Relaxed structures from a DFT study of interstitial H in amorphous Ga-Zn oxide (Ga:Zn = 1:2)

They can include metastable forms and reference structures, such as a clean host or a free molecule. Learned potentials proposed many of the starting structures, and made any amorphous part.

A periodic cell (Ga24HO84Zn48, charge +1), relaxed in r2SCAN:
157
Lattice="12.6194 0 0 0 12.6194 0 0 0 12.6194" pbc="T T T"
O 1.846 8.595 0.117
O 11.583 12.171 0.085
O 3.09 12.589 0.125
O 3.158 3.17 0.349
Ga 2.452 10.758 0.315
O 8.693 12.075 0.291
Zn 1.982 1.617 0.392
Zn 11.603 10.309 0.435
Ga 10.115 0.611 0.452
O 6.824 9.431 0.464
O 11.947 3.763 0.843
Zn 7.658 7.621 0.965
Zn 4.75 0.516 1.091
O 11.948 7.116 1.099
Zn 8.557 10.301 1.067
O 9.472 8.388 1.212
Ga 1.172 7.411 1.342
O 1.612 5.636 1.431
Ga 5.256 9.802 1.397
Ga 5.879 3.73 1.484
Ga 2.993 4.487 1.664
O 4.753 5.162 1.738
O 0.873 1.344 1.947
O 10.461 1.541 2.05
Zn 12.247 5.297 2.002
O 4.456 8.242 1.993
O 5.363 2.054 2.124
Ga 12.096 2.474 2.12
O 2.044 10.902 2.105
O 11.701 9.77 2.211
O 5.208 11.449 2.232
O 7.387 3.906 2.579
Ga 10.867 8.158 2.575
O 7.251 6.94 2.772
O 8.071 10.348 2.932
Zn 5.194 6.549 3.047
Zn 1.541 12.57 3.028
O 1.542 7.936 3.088
Zn 0.792 9.834 3.063
O 7.972 0.684 3.168
Zn 6.868 11.814 3.233
O 2.877 3.706 3.296
Zn 7.027 2.244 3.533
O 12.258 3.739 3.501
Zn 4.087 2.31 3.63
Ga 7.745 5.353 3.643
O 11.628 6.707 3.567
Ga 9.656 1.085 3.719
Zn 3.362 8.417 3.727
Zn 8.002 8.519 3.747
O 3.262 0.601 3.827
Zn 4.043 11.473 3.909
H 10.135 6.127 4.033
O 9.931 8.76 4.193
Zn 9.552 10.741 4.163
O 10.644 12.264 4.197
O 9.467 5.43 4.275
Zn 1.397 4.182 4.4
Zn 10.677 3.899 4.568
Ga 0.407 7.278 4.694
O 4.234 7.013 4.776
O 3.266 10.012 4.806
O 9.381 2.474 4.893
O 6.405 5.35 4.888
O 6.482 8.797 4.857
O 0.36 9.283 4.909
O 5.703 2.148 4.993
O 1.111 11.987 4.963
O 5.818 11.781 5.053
O 1.446 5.894 5.307
Zn 2.179 0.994 5.498
Zn 11.899 12.287 5.625
Zn 5.987 7.122 5.705
Zn 11.139 9.064 5.747
O 1.706 2.856 5.838
Ga 1.731 10.215 5.794
Ga 6.683 10.3 5.822
O 8.457 10.801 5.88
Zn 6.062 3.812 6.025
Ga 5.402 0.671 6.069
Zn 2.977 6.705 6.266
O 11.975 7.458 6.414
O 11.139 4.028 6.488
O 3.676 0.63 6.724
Zn 12.603 2.818 6.815
O 11.143 10.725 6.787
Zn 9.361 3.171 6.851
O 12.057 1.012 6.956
O 2.121 8.384 6.984
Zn 11.231 5.831 7.118
Zn 2.685 3.888 7.203
O 7.619 3.971 7.189
O 4.6 3.409 7.305
O 7.055 7.116 7.359
Ga 9.387 10.73 7.46
O 1.643 10.893 7.539
O 6.246 9.962 7.56
O 6.096 0.619 7.84
O 3.364 5.702 7.988
Ga 0.595 7.831 8.005
Ga 7.793 5.562 8.063
Zn 2.905 12.18 8.134
O 9.616 5.728 8.293
Zn 12.452 10.947 8.327
Zn 10.865 0.705 8.397
Ga 7.272 8.654 8.387
Zn 7.889 0.827 8.529
Zn 4.437 1.853 8.461
O 1.169 3.226 8.463
O 0.049 6.129 8.531
O 9.049 9.187 8.457
O 9.301 12.173 8.529
O 9.537 2.176 8.577
Zn 2.849 9.501 8.606
Zn 4.969 4.709 8.709
Zn 5.75 11.403 8.745
O 12.177 9.115 8.878
O 3.931 10.957 9.36
O 3.036 0.938 9.517
Zn 1.189 1.574 9.478
Ga 0.648 4.699 9.476
O 6.548 5.448 9.549
O 12.427 12.559 9.489
O 1.89 8.187 9.644
Zn 10.483 8.653 9.712
Zn 2.916 6.569 9.775
Ga 10.287 5.403 9.985
O 6.427 8.428 9.998
O 4.728 3.14 10.1
O 11.681 4.219 10.259
O 6.822 11.247 10.295
O 7.547 1.617 10.41
Ga 9.201 2.492 10.362
O 2.021 5.044 10.597
Ga 6.035 6.82 10.73
O 10.066 7.029 10.721
O 9.054 4.25 10.751
Zn 0.714 9.084 10.921
Zn 3.853 12.369 10.91
Ga 5.953 2.28 11.171
Zn 3.255 3.797 11.203
O 4.271 6.809 11.189
Zn 6.046 9.847 11.27
Ga 0.115 12.439 11.319
O 0.724 1.615 11.435
O 11.457 9.263 11.494
O 1.252 10.971 11.512
O 10.292 1.759 11.623
Zn 7.414 12.487 11.553
Zn 7.648 4.839 11.749
Zn 11.869 3.001 11.755
O 5.494 0.633 11.851
O 7.038 6.506 12.226
O 6.508 3.479 12.416
Zn 10.711 7.643 12.363
O 4.201 9.996 12.438
Zn 3.695 7.977 12.569

A periodic cell (Ga24HO84Zn48, charge +1), relaxed in HSE06:
157
Lattice="12.6194 0 0 0 12.6194 0 0 0 12.6194" pbc="T T T"
O 3.044 0.008 0.144
O 11.541 12.201 0.087
O 1.782 8.708 0.182
O 3.132 3.247 0.346
O 8.662 12.07 0.312
Zn 1.975 1.677 0.367
Zn 11.657 10.34 0.415
Ga 2.386 10.788 0.391
Ga 10.074 0.618 0.455
O 6.824 9.405 0.472
O 11.854 3.806 0.829
Zn 7.661 7.587 0.988
Zn 4.725 0.503 1.089
O 11.994 7.165 1.091
Zn 8.56 10.296 1.109
O 9.472 8.39 1.2
Ga 1.243 7.438 1.35
Ga 5.178 9.773 1.315
Ga 5.856 3.746 1.509
O 1.608 5.657 1.462
Ga 2.997 4.522 1.7
O 4.753 5.178 1.787
O 0.835 1.419 1.909
O 10.429 1.557 2.042
Zn 12.241 5.337 1.959
O 5.33 2.067 2.119
Ga 12.045 2.521 2.099
O 11.699 9.793 2.194
O 2.003 10.969 2.177
O 5.194 11.448 2.174
O 4.592 8.396 2.307
Ga 10.872 8.18 2.546
O 7.381 3.887 2.576
O 7.285 6.912 2.788
O 8.042 10.332 2.948
Zn 1.504 0.045 3
Zn 5.198 6.646 3.015
O 1.566 7.958 3.116
Zn 0.778 9.815 3.053
O 7.944 0.658 3.158
Zn 6.827 11.787 3.214
O 2.868 3.715 3.315
Zn 6.982 2.21 3.5
O 12.238 3.761 3.484
O 11.616 6.739 3.542
Zn 4.077 2.314 3.635
Ga 9.622 1.084 3.694
Ga 7.737 5.32 3.656
O 3.237 0.61 3.819
Zn 8.002 8.502 3.757
Zn 4.033 11.475 3.836
Zn 3.396 8.476 3.857
H 10.125 6.119 4.004
O 9.941 8.788 4.163
Zn 9.515 10.756 4.155
O 10.612 12.273 4.185
O 9.47 5.423 4.257
Zn 1.371 4.186 4.397
Zn 10.663 3.889 4.563
Ga 0.421 7.283 4.627
O 4.236 7.001 4.839
O 9.387 2.45 4.884
O 6.426 5.291 4.916
O 6.559 8.746 4.949
O 3.23 10.106 4.871
O 1.022 12.115 4.949
O 5.695 2.094 4.994
O 0.397 9.298 4.952
O 5.816 11.741 5.057
O 1.406 5.907 5.3
Zn 2.204 1.043 5.491
Zn 5.999 7.061 5.711
Zn 11.136 9.091 5.689
Ga 1.654 10.472 5.687
Zn 11.798 12.361 5.652
O 1.686 2.872 5.848
Ga 6.704 10.289 5.84
O 8.471 10.818 5.89
Zn 6.078 3.744 6.036
Ga 5.395 0.625 6.08
Zn 2.973 6.629 6.269
O 11.895 7.438 6.355
O 11.121 3.997 6.479
O 3.664 0.583 6.708
Zn 12.598 2.815 6.845
Zn 9.368 3.083 6.844
O 11.176 10.713 6.805
O 11.997 1.034 7
Zn 11.159 5.793 7.1
Zn 2.712 3.817 7.222
O 7.636 3.896 7.19
O 2.149 8.158 7.239
O 4.624 3.317 7.327
O 7.103 7.033 7.34
Ga 9.412 10.732 7.454
O 1.654 10.852 7.499
O 6.337 9.912 7.588
Ga 0.458 7.761 7.82
O 6.079 0.549 7.853
O 3.394 5.596 7.955
Ga 7.799 5.478 8.061
Zn 2.938 12.132 8.129
O 9.604 5.701 8.317
Ga 7.389 8.567 8.305
Zn 12.484 10.918 8.331
O 9.148 9.146 8.394
Zn 10.856 0.694 8.474
Zn 4.454 1.786 8.501
O 1.171 3.213 8.481
O 0.011 6.108 8.503
O 9.306 12.145 8.541
Zn 7.863 0.762 8.588
O 9.508 2.144 8.606
Zn 2.825 9.459 8.582
Zn 4.984 4.632 8.726
Zn 5.764 11.302 8.792
O 12.325 9.049 8.926
O 3.942 10.932 9.347
O 3.032 0.882 9.524
Zn 1.22 1.569 9.504
Ga 0.627 4.693 9.464
O 6.576 5.376 9.528
O 12.427 12.526 9.501
Zn 2.896 6.575 9.591
Zn 10.534 8.648 9.705
Ga 10.283 5.394 10
O 6.7 8.325 9.982
O 4.668 3.142 10.138
O 2.256 8.369 10.064
O 11.67 4.208 10.242
O 6.951 11.29 10.275
O 7.497 1.65 10.426
Ga 9.157 2.501 10.368
O 1.985 5.131 10.556
Ga 6.094 6.762 10.691
O 10.142 7.025 10.718
O 9.066 4.25 10.796
Zn 0.673 9.146 10.909
Zn 3.824 12.287 10.945
O 4.322 6.787 10.993
Ga 5.897 2.296 11.196
Zn 3.244 3.95 11.232
Zn 6.67 9.742 11.226
Ga 0.079 12.482 11.336
O 0.687 1.647 11.427
O 11.411 9.312 11.466
O 10.244 1.756 11.624
O 1.183 11.019 11.59
Zn 7.368 12.55 11.603
Zn 3.415 8.337 11.706
Zn 11.815 3.013 11.753
Zn 7.683 4.801 11.848
O 5.469 0.632 11.85
O 7.069 6.491 12.217
O 6.474 3.479 12.441
Zn 10.745 7.671 12.362
O 4.08 10.06 12.448

A periodic cell (Ga24HO84Zn48, charge +1), relaxed in r2SCAN:
157
Lattice="12.6194 0 0 0 12.6194 0 0 0 12.6194" pbc="T T T"
O 3.011 0.049 0.038
Ga 9.975 0.466 0.091
O 8.485 12.061 0.086
O 3.102 3.175 0.271
Zn 3.46 7.49 0.318
O 1.672 8.474 0.322
Zn 11.884 10.31 0.26
Ga 2.462 10.851 0.322
Zn 1.87 1.685 0.427
O 6.705 9.424 0.378
Zn 7.61 7.694 0.93
Zn 8.403 10.353 0.944
Zn 4.692 0.508 0.951
O 9.436 8.544 1.032
O 11.819 3.592 1.108
O 2.333 6.002 1.207
Ga 5.15 9.734 1.323
O 11.758 7.017 1.447
Ga 6.158 3.508 1.546
Ga 3.232 4.464 1.608
Ga 1.036 7.243 1.574
O 10.172 1.236 1.742
O 5.03 4.973 1.825
O 0.679 1.168 1.855
O 5.453 1.883 2.002
O 4.442 8.17 2.036
Zn 11.376 5.165 2.092
O 11.866 9.792 2.053
O 2.108 10.903 2.127
O 5.172 11.417 2.118
Ga 11.773 2.102 2.223
H 9.375 0.965 2.376
Ga 10.714 8.436 2.407
O 7.586 3.716 2.671
O 7.367 6.962 2.71
O 8.127 10.438 2.859
Zn 6.814 12.024 2.902
Zn 5.395 6.485 3.026
Zn 1.593 12.614 3.036
Zn 0.868 9.803 3.084
O 8.234 0.567 3.211
O 2.95 3.595 3.177
Ga 8.041 5.341 3.434
O 9.859 5.363 3.356
O 1.427 7.781 3.368
Zn 4.336 2.301 3.543
O 3.357 0.655 3.72
O 0.013 5.291 3.747
Zn 8.141 8.641 3.711
Zn 3.453 8.331 3.781
Zn 4.067 11.491 3.836
Zn 7.695 2.224 3.976
O 11.577 2.61 3.967
O 10.065 8.452 4.092
Zn 9.174 11.573 4.068
O 10.817 12.448 4.246
Zn 1.53 4.126 4.28
Zn 10.966 4.396 4.569
O 3.341 9.986 4.747
Ga 0.671 6.709 4.782
O 4.445 6.967 4.773
O 6.588 8.838 4.781
O 5.87 2.223 4.935
O 6.844 5.401 4.863
O 0.307 9.797 4.918
O 5.841 11.85 4.931
Ga 10.586 1.451 5.05
O 1.349 12.145 5.012
Zn 2.327 1.153 5.396
O 9.027 2.315 5.428
Zn 12.135 11.797 5.449
Zn 6.271 7.136 5.624
Zn 11.248 9.018 5.552
O 1.927 5.673 5.671
Ga 6.692 10.374 5.711
O 1.671 2.896 5.783
Ga 1.866 10.243 5.805
O 8.466 10.881 5.811
Ga 5.496 0.734 5.972
Zn 6.157 3.918 5.958
O 12.155 7.351 6.124
Zn 3.333 6.891 6.389
O 11.119 4.162 6.463
O 11.676 1.158 6.572
O 3.771 0.743 6.67
Zn 12.601 2.871 6.753
O 11.124 10.644 6.753
Zn 9.3 3.456 7
Zn 2.651 4.225 6.97
O 2.204 8.47 6.951
O 4.549 3.612 7.153
Zn 11.257 5.955 7.165
O 7.5 4.107 7.378
O 7.098 7.246 7.401
Ga 9.382 10.737 7.405
O 6.211 10.067 7.451
O 1.68 10.944 7.543
O 6.153 0.719 7.745
Ga 0.746 7.867 8.02
Zn 2.886 12.314 8.037
O 3.557 5.932 8.101
Ga 7.781 5.722 8.164
Zn 10.882 0.743 8.297
Zn 7.961 0.96 8.329
Zn 4.391 2.025 8.28
O 9.647 5.745 8.308
Zn 12.448 10.884 8.27
O 1.062 3.331 8.388
Ga 7.184 8.818 8.428
O 9.31 12.234 8.419
O 0.087 6.205 8.498
O 8.997 9.263 8.502
O 9.606 2.26 8.552
Zn 5.743 11.546 8.617
Zn 5.054 4.777 8.658
O 12.127 9.043 8.684
Zn 2.887 9.623 8.657
O 3.924 11.112 9.323
O 12.479 12.61 9.296
O 3.012 1.089 9.401
Zn 1.22 1.776 9.5
Ga 0.636 4.769 9.483
O 6.565 5.552 9.643
O 1.938 8.253 9.632
Zn 10.518 8.625 9.677
Zn 3.009 6.639 9.849
O 6.112 8.5 9.891
O 4.762 3.213 10.012
Ga 10.269 5.419 10.035
O 6.752 11.12 10.155
O 7.529 1.631 10.283
Ga 9.16 2.531 10.305
O 11.733 4.364 10.434
O 2.043 5.084 10.551
O 10.022 7.047 10.739
O 9.034 4.271 10.758
Ga 5.959 6.942 10.786
Zn 3.776 12.517 10.808
Ga 5.958 2.31 11.083
Zn 0.888 8.902 11.116
Zn 3.304 3.854 11.15
Zn 5.703 9.926 11.183
Ga 0.109 12.467 11.15
O 4.242 6.757 11.347
Zn 7.289 12.458 11.301
O 0.66 1.645 11.397
O 11.609 9.074 11.441
O 10.311 1.788 11.482
Zn 7.503 4.884 11.597
O 1.153 10.945 11.595
O 5.426 0.655 11.685
Zn 11.804 3.047 11.884
O 7.103 6.595 12.151
O 11.398 12.037 12.3
O 6.579 3.426 12.379
Zn 10.706 7.639 12.382
O 4.074 9.997 12.415

A periodic cell (Ga24HO84Zn48, charge +1), relaxed in HSE06:
157
Lattice="12.6194 0 0 0 12.6194 0 0 0 12.6194" pbc="T T T"
O 3.015 0.07 0.03
Ga 9.968 0.465 0.087
O 8.487 12.057 0.077
Zn 11.908 10.322 0.248
O 3.086 3.187 0.275
Zn 3.457 7.463 0.33
O 1.672 8.439 0.324
Ga 2.473 10.886 0.325
Zn 1.858 1.692 0.42
O 6.694 9.421 0.389
Zn 4.705 0.504 0.945
Zn 7.605 7.689 0.927
Zn 8.397 10.35 0.942
O 9.433 8.542 1.03
O 11.797 3.59 1.109
O 2.33 5.987 1.224
Ga 5.134 9.736 1.321
O 11.757 7.012 1.448
Ga 6.159 3.512 1.545
Ga 3.234 4.455 1.62
Ga 1.033 7.226 1.577
O 10.176 1.226 1.738
O 5.029 4.968 1.831
O 0.68 1.185 1.863
O 5.442 1.896 1.992
O 4.44 8.174 2.034
O 11.868 9.782 2.034
Zn 11.366 5.166 2.095
O 2.093 10.914 2.118
O 5.168 11.413 2.12
Ga 11.77 2.105 2.221
H 9.39 0.964 2.366
Ga 10.717 8.438 2.395
O 7.584 3.719 2.666
O 7.37 6.958 2.707
O 8.131 10.44 2.856
Zn 6.813 12.002 2.917
Zn 1.596 0.001 3.035
Zn 5.402 6.468 3.051
Zn 0.865 9.791 3.069
O 8.225 0.563 3.201
O 2.965 3.6 3.191
Ga 8.039 5.339 3.428
O 9.851 5.351 3.36
O 1.418 7.773 3.366
Zn 4.341 2.291 3.542
O 3.355 0.655 3.734
O 0.017 5.283 3.747
Zn 8.149 8.643 3.704
Zn 3.455 8.327 3.779
Zn 4.07 11.495 3.845
Zn 7.701 2.219 3.967
O 11.575 2.607 3.962
O 10.072 8.451 4.075
Zn 9.163 11.589 4.072
O 10.81 12.457 4.249
Zn 1.537 4.121 4.285
Zn 10.97 4.389 4.566
O 3.32 9.988 4.734
O 6.825 5.4 4.84
Ga 0.67 6.698 4.777
O 4.451 6.983 4.787
O 6.616 8.836 4.796
O 5.877 2.211 4.942
O 0.303 9.808 4.907
O 5.839 11.839 4.946
O 1.341 12.151 5.012
Ga 10.594 1.457 5.052
Zn 2.327 1.152 5.406
O 9.035 2.317 5.416
Zn 12.125 11.786 5.43
Zn 11.257 9.005 5.543
Zn 6.285 7.136 5.627
O 1.935 5.677 5.662
Ga 6.702 10.37 5.719
O 1.666 2.898 5.794
Ga 1.855 10.26 5.791
O 8.466 10.89 5.816
Ga 5.498 0.729 5.977
Zn 6.157 3.913 5.955
O 12.149 7.337 6.103
Zn 3.324 6.899 6.396
O 11.111 4.171 6.461
O 11.668 1.172 6.577
O 3.777 0.74 6.67
O 11.124 10.64 6.749
Zn 12.594 2.883 6.76
Zn 9.3 3.445 6.996
Zn 2.657 4.231 6.961
O 2.194 8.472 6.956
O 4.549 3.609 7.158
Zn 11.258 5.958 7.171
O 7.508 4.122 7.36
O 7.109 7.239 7.407
Ga 9.386 10.736 7.402
O 6.223 10.054 7.453
O 1.681 10.946 7.53
O 6.152 0.705 7.745
Ga 0.752 7.87 8.034
Zn 2.894 12.311 8.035
O 3.566 5.936 8.103
Ga 7.788 5.719 8.167
Zn 10.873 0.738 8.292
Zn 7.957 0.951 8.34
Zn 4.392 2.021 8.278
O 9.648 5.753 8.32
Zn 12.453 10.877 8.259
O 1.042 3.329 8.404
Ga 7.195 8.808 8.426
O 9.308 12.229 8.412
O 0.102 6.203 8.487
O 8.999 9.269 8.499
O 9.596 2.255 8.557
Zn 2.88 9.626 8.64
Zn 5.743 11.523 8.62
Zn 5.05 4.771 8.663
O 12.123 9.038 8.673
O 3.918 11.115 9.312
O 12.474 12.603 9.299
O 3.006 1.09 9.395
Zn 1.213 1.767 9.501
Ga 0.633 4.774 9.486
O 6.568 5.549 9.636
O 1.938 8.262 9.633
Zn 10.521 8.63 9.681
Zn 3.007 6.644 9.849
O 6.143 8.491 9.898
O 4.758 3.214 10.023
Ga 10.267 5.426 10.042
O 6.742 11.129 10.168
O 7.525 1.642 10.287
Ga 9.155 2.534 10.304
O 11.736 4.386 10.445
O 2.043 5.088 10.543
O 10.033 7.05 10.743
O 9.039 4.271 10.755
Ga 5.967 6.933 10.779
Zn 3.784 12.529 10.8
Ga 5.959 2.319 11.086
Zn 0.905 8.893 11.138
Ga 0.097 12.469 11.148
Zn 3.303 3.869 11.161
Zn 5.734 9.906 11.196
O 4.251 6.771 11.34
Zn 7.287 12.47 11.302
O 0.646 1.641 11.395
O 11.621 9.075 11.439
O 10.293 1.794 11.49
Zn 7.517 4.882 11.608
O 1.141 10.955 11.625
O 5.428 0.668 11.683
Zn 11.788 3.054 11.883
O 7.11 6.593 12.142
O 11.385 12.039 12.287
O 6.576 3.433 12.379
Zn 10.711 7.654 12.381
O 4.073 10.027 12.417

A periodic cell (Ga24HO84Zn48, charge +1), relaxed in r2SCAN:
157
Lattice="12.6194 0 0 0 12.6194 0 0 0 12.6194" pbc="T T T"
O 3.108 0.025 0.075
Zn 2.027 1.689 0.324
O 3.223 3.198 0.252
Zn 3.427 7.524 0.335
Zn 11.854 10.397 0.265
O 8.569 12.234 0.282
Ga 10.049 0.689 0.425
O 1.627 8.454 0.421
O 6.729 9.482 0.407
Ga 2.495 10.865 0.402
Zn 7.621 7.741 0.88
Zn 4.808 0.495 1.012
O 11.917 3.86 0.996
O 9.408 8.645 1.018
Zn 8.414 10.456 0.98
O 2.319 5.992 1.122
O 11.666 7.156 1.401
Ga 5.166 9.739 1.366
Ga 6.063 3.606 1.461
Ga 3.197 4.487 1.595
Ga 0.993 7.133 1.641
O 0.875 1.297 1.808
O 4.975 5.058 1.802
O 10.494 1.55 2.031
O 5.441 1.977 2.032
Zn 11.124 5.311 1.98
O 4.458 8.193 2.101
O 11.834 9.928 2.078
Ga 12.151 2.451 2.18
O 2.161 10.929 2.208
O 5.226 11.419 2.171
Ga 10.699 8.556 2.387
O 7.545 3.826 2.52
O 7.358 6.976 2.672
O 8.132 10.396 2.906
Zn 1.603 0.041 3.02
Zn 5.338 6.513 3.051
Zn 0.862 9.786 3.057
O 8.008 0.702 3.19
O 2.942 3.61 3.16
Zn 6.878 11.863 3.151
O 0.114 5.7 3.267
O 1.529 7.831 3.331
O 9.829 5.331 3.418
Ga 7.998 5.363 3.417
Zn 4.271 2.289 3.547
H 12.609 4.721 3.476
Ga 9.712 1.075 3.688
Zn 8.033 8.557 3.67
O 3.355 0.633 3.811
Zn 7.358 2.374 3.794
O 12.322 3.249 3.831
Zn 4.074 11.471 3.825
Zn 3.446 8.396 3.863
O 10.028 8.748 4.087
Zn 9.546 10.781 4.225
O 10.687 12.274 4.204
Zn 1.628 3.957 4.437
Zn 10.601 3.927 4.528
Ga 0.681 6.803 4.717
O 6.756 5.381 4.809
O 4.378 6.953 4.825
O 6.54 8.801 4.812
O 9.254 2.496 4.853
O 0.407 9.597 4.911
O 3.343 10.051 4.85
O 5.801 2.203 4.988
O 5.87 11.798 4.999
O 1.182 12.188 4.962
Zn 2.335 1.053 5.498
O 1.783 5.596 5.588
Zn 11.942 12.313 5.626
Zn 6.186 7.099 5.663
Zn 11.374 9.044 5.707
Ga 1.77 10.477 5.702
Ga 6.689 10.308 5.787
O 11.982 7.233 5.921
O 8.475 10.757 5.893
Ga 5.502 0.686 6.023
O 1.801 2.806 5.955
Zn 6.14 3.912 5.989
O 11.102 4.051 6.428
Zn 3.221 6.747 6.401
O 3.793 0.639 6.737
Zn 12.606 2.84 6.731
O 11.143 10.727 6.739
Zn 9.366 3.208 6.882
O 12.052 1.047 6.953
Zn 11.26 5.871 7.057
O 2.247 8.298 7.123
O 4.612 3.553 7.212
O 7.641 4.03 7.247
Zn 2.652 4.109 7.177
O 7.089 7.159 7.391
O 6.214 9.998 7.52
Ga 9.419 10.689 7.468
O 1.696 10.9 7.517
O 6.178 0.652 7.79
Ga 7.84 5.626 8.115
Zn 2.905 12.223 8.125
O 3.459 5.79 8.151
Ga 0.799 7.828 8.202
Zn 4.397 1.954 8.325
O 9.679 5.819 8.264
Zn 12.481 10.886 8.285
Zn 10.903 0.668 8.389
O 1.119 3.305 8.44
Ga 7.215 8.717 8.426
Zn 7.956 0.835 8.472
O 0.069 6.161 8.458
O 9.01 9.2 8.518
O 9.34 12.15 8.531
O 9.593 2.168 8.559
O 12.088 9.015 8.57
Zn 2.94 9.524 8.588
Zn 5.047 4.744 8.701
Zn 5.77 11.475 8.693
Zn 1.168 1.644 9.428
O 3.945 11.007 9.374
O 3.019 1.018 9.453
Ga 0.638 4.746 9.479
O 12.506 12.517 9.46
O 6.578 5.526 9.597
Zn 10.543 8.614 9.662
O 1.914 8.268 9.767
Zn 2.975 6.624 9.9
O 6.181 8.487 9.93
O 4.749 3.17 10.02
Ga 10.296 5.444 9.97
O 7.564 1.621 10.337
Ga 9.201 2.524 10.328
O 6.767 11.187 10.275
O 11.703 4.324 10.354
O 9.004 4.295 10.599
O 1.986 5.1 10.619
O 10.074 7.046 10.742
Ga 5.968 6.906 10.773
Zn 3.852 12.47 10.847
Ga 5.969 2.299 11.089
Zn 3.292 3.878 11.124
Zn 5.735 9.909 11.219
Zn 0.894 8.928 11.262
Ga 0.103 12.516 11.303
O 0.692 1.694 11.402
O 4.252 6.775 11.352
O 11.584 9.19 11.407
Zn 7.388 12.484 11.443
Zn 7.568 4.891 11.577
O 5.48 0.658 11.747
O 10.257 1.924 11.676
O 1.109 10.972 11.777
Zn 11.857 3.099 11.855
O 7.119 6.585 12.146
O 6.561 3.479 12.332
Zn 10.695 7.743 12.357
O 4.071 9.957 12.466
O 11.418 12.208 12.524

A periodic cell (Ga24HO84Zn48, charge +1), relaxed in HSE06:
157
Lattice="12.6194 0 0 0 12.6194 0 0 0 12.6194" pbc="T T T"
O 3.11 0.049 0.069
Zn 2.013 1.698 0.323
O 3.206 3.209 0.263
Zn 3.415 7.496 0.343
Zn 11.867 10.41 0.261
O 8.579 12.224 0.272
Ga 10.048 0.684 0.417
O 1.618 8.415 0.422
O 6.714 9.476 0.42
Ga 2.503 10.902 0.4
Zn 7.612 7.735 0.882
Zn 4.818 0.495 1.011
O 11.886 3.851 0.991
O 9.401 8.639 1.015
Zn 8.406 10.449 0.978
O 2.313 5.976 1.142
O 11.656 7.151 1.406
Ga 5.148 9.745 1.364
Ga 6.061 3.613 1.464
Ga 3.2 4.48 1.614
Ga 0.983 7.114 1.648
O 0.874 1.316 1.818
O 4.973 5.059 1.807
O 10.495 1.534 2.025
O 5.432 1.989 2.026
Zn 11.111 5.31 1.978
O 4.449 8.201 2.099
O 11.826 9.919 2.065
Ga 12.139 2.452 2.173
O 2.14 10.941 2.193
O 5.226 11.418 2.175
Ga 10.693 8.555 2.375
O 7.535 3.833 2.524
O 7.355 6.975 2.676
O 8.131 10.395 2.904
Zn 1.605 0.048 3.018
Zn 0.854 9.779 3.041
Zn 5.332 6.519 3.054
O 8.004 0.701 3.179
O 2.963 3.622 3.185
Zn 6.881 11.856 3.162
O 0.121 5.69 3.25
O 1.511 7.827 3.333
H 12.61 4.713 3.447
O 9.817 5.321 3.415
Ga 7.992 5.364 3.421
Zn 4.279 2.285 3.551
Ga 9.705 1.071 3.676
Zn 8.037 8.559 3.669
O 3.355 0.635 3.815
Zn 7.367 2.372 3.79
O 12.318 3.265 3.81
Zn 4.086 11.48 3.835
Zn 3.435 8.392 3.864
O 10.029 8.749 4.071
Zn 9.544 10.776 4.224
O 10.673 12.276 4.203
Zn 1.621 3.951 4.437
Zn 10.601 3.923 4.528
Ga 0.672 6.785 4.707
O 9.258 2.489 4.841
O 6.761 5.378 4.815
O 4.382 6.965 4.832
O 6.559 8.8 4.826
O 3.324 10.06 4.832
O 0.405 9.623 4.901
O 5.816 2.193 4.995
O 5.878 11.792 5.012
O 1.175 12.21 4.961
Zn 2.344 1.061 5.5
O 1.784 5.6 5.577
Zn 11.93 12.319 5.621
Zn 6.198 7.098 5.663
Zn 11.387 9.037 5.693
Ga 1.762 10.505 5.683
Ga 6.7 10.303 5.795
O 11.962 7.216 5.883
O 8.48 10.753 5.896
Ga 5.509 0.683 6.028
O 1.79 2.808 5.96
Zn 6.146 3.902 5.996
O 11.099 4.054 6.425
Zn 3.211 6.745 6.404
O 3.801 0.634 6.731
Zn 12.6 2.834 6.744
O 11.143 10.719 6.74
O 12.018 1.051 6.948
Zn 9.374 3.209 6.888
Zn 11.261 5.875 7.058
O 2.245 8.287 7.139
O 4.613 3.543 7.22
O 7.647 4.033 7.247
Zn 2.654 4.104 7.18
O 7.097 7.153 7.399
O 6.231 9.988 7.523
Ga 9.424 10.686 7.467
O 1.705 10.903 7.501
O 6.177 0.641 7.792
Ga 7.843 5.623 8.117
Zn 2.924 12.217 8.118
O 3.467 5.784 8.152
Ga 0.807 7.83 8.223
Zn 4.41 1.945 8.328
O 9.678 5.811 8.272
Zn 12.494 10.881 8.269
Zn 10.894 0.662 8.397
O 1.115 3.308 8.447
O 0.081 6.162 8.448
Ga 7.227 8.709 8.427
Zn 7.954 0.836 8.482
O 9.013 9.204 8.519
O 9.331 12.145 8.522
O 9.582 2.165 8.567
O 12.097 9.013 8.572
Zn 2.936 9.525 8.581
Zn 5.044 4.732 8.709
Zn 5.778 11.454 8.699
O 3.023 1.015 9.444
Zn 1.179 1.649 9.437
O 3.946 11.01 9.363
Ga 0.638 4.752 9.477
O 12.506 12.514 9.455
O 6.581 5.524 9.592
Zn 10.55 8.621 9.666
O 1.92 8.272 9.774
Zn 2.979 6.627 9.899
O 6.201 8.479 9.933
O 4.746 3.171 10.036
Ga 10.296 5.446 9.974
O 7.559 1.634 10.342
Ga 9.194 2.529 10.33
O 6.762 11.193 10.289
O 11.708 4.337 10.352
O 9.017 4.295 10.615
O 1.987 5.104 10.609
O 10.098 7.046 10.741
Ga 5.976 6.899 10.768
Zn 3.86 12.478 10.843
Ga 5.968 2.307 11.098
Zn 3.296 3.898 11.144
Zn 5.766 9.892 11.231
O 4.262 6.78 11.348
Zn 0.904 8.926 11.278
Ga 0.1 12.515 11.291
O 0.685 1.69 11.399
O 11.593 9.194 11.412
Zn 7.389 12.497 11.442
Zn 7.575 4.887 11.587
O 5.485 0.668 11.749
O 10.246 1.921 11.672
Zn 11.841 3.103 11.846
O 1.112 10.982 11.786
O 7.134 6.588 12.132
O 6.555 3.486 12.337
Zn 10.698 7.756 12.356
O 4.068 9.99 12.469
O 11.417 12.213 12.507
